Relaxed structures: P63/mmc Tm(10-11) on Pnma TiSi(001)

2 cells of Tm(10-11) on 2 of TiSi(001), with [1-210] along [010]; the film is strained by +3.3% and +2.2% in the plane and −2.1% along its normal. The learned potential PET-MAD placed the film on the substrate, for up to three pairs of terminations. DFT then relaxed up to 6 Å on each side of the interface, with the rest of the substrate held and the rest of the film rigid, and the same atoms of each slab alone.

The interface (Si20Ti20Tm20), relaxed in r2SCAN+rVV10:
60
Lattice="3.6269 0 0 0 12.9997 0 0 0 38.4" pbc="T T F"
Si 2.719 0.216 7.006
Si 2.719 6.716 7.006
Ti 0.904 1.908 7.104
Ti 0.904 8.408 7.104
Si 2.718 3.554 7.931
Si 2.718 10.054 7.931
Ti 0.905 5.382 8.166
Ti 0.905 11.882 8.166
Ti 2.719 1.163 9.454
Si 0.906 2.981 9.488
Ti 2.719 7.663 9.454
Si 0.906 9.481 9.488
Ti 2.72 4.403 10.613
Si 0.906 6.213 10.565
Ti 2.72 10.903 10.613
Si 0.906 12.713 10.565
Ti 0.907 2.107 11.901
Ti 0.907 8.607 11.901
Si 2.72 0.286 11.984
Si 2.72 6.786 11.984
Si 2.72 3.536 13.034
Si 2.72 10.036 13.034
Ti 0.905 5.35 13.104
Ti 0.908 11.85 13.104
Ti 2.729 1.149 14.393
Ti 2.713 7.649 14.393
Si 0.912 2.967 14.487
Si 0.902 9.467 14.487
Si 0.9 6.218 15.502
Si 0.915 12.718 15.502
Ti 2.727 4.372 15.646
Ti 2.715 10.871 15.647
Ti 0.959 2.126 16.894
Ti 0.858 8.627 16.894
Si 2.748 0.298 16.985
Si 2.695 6.799 16.986
Ti 0.9 5.253 17.916
Ti 0.917 11.753 17.916
Si 2.793 3.39 18.217
Si 2.652 9.889 18.219
Tm 2.951 0.789 19.764
Tm 2.497 7.287 19.766
Tm 1.265 3.781 20.487
Tm 0.561 10.279 20.486
Tm 0.068 5.966 22.673
Tm 1.769 12.463 22.673
Tm 3.5 2.367 23.086
Tm 1.964 8.869 23.085
Tm 1.826 4.356 25.206
Tm 0.012 10.856 25.206
Tm 1.826 0.838 25.671
Tm 0.012 7.337 25.671
Tm 0.016 2.796 27.992
Tm 1.829 9.295 27.992
Tm 1.828 5.798 28.484
Tm 0.015 12.298 28.484
Tm 1.83 1.288 30.645
Tm 0.017 7.788 30.645
Tm 0.015 4.283 31.074
Tm 1.828 10.783 31.074

The strained slab of P63/mmc Tm(10-11) alone (Tm20), relaxed in r2SCAN+rVV10:
20
Lattice="3.6269 0 0 0 12.9997 0 0 0 25.6" pbc="T T F"
Tm 0.022 0.978 7.463
Tm 1.836 7.478 7.463
Tm 1.836 3.902 7.871
Tm 0.022 10.402 7.871
Tm 0.022 5.894 9.93
Tm 1.836 12.394 9.93
Tm 0.022 2.401 10.407
Tm 1.836 8.901 10.407
Tm 1.836 4.365 12.568
Tm 0.023 10.865 12.568
Tm 1.836 0.846 13.033
Tm 0.022 7.346 13.033
Tm 0.026 2.804 15.354
Tm 1.84 9.304 15.354
Tm 1.838 5.806 15.846
Tm 0.025 12.306 15.846
Tm 1.841 1.297 18.008
Tm 0.027 7.796 18.008
Tm 0.025 4.291 18.436
Tm 1.838 10.791 18.436
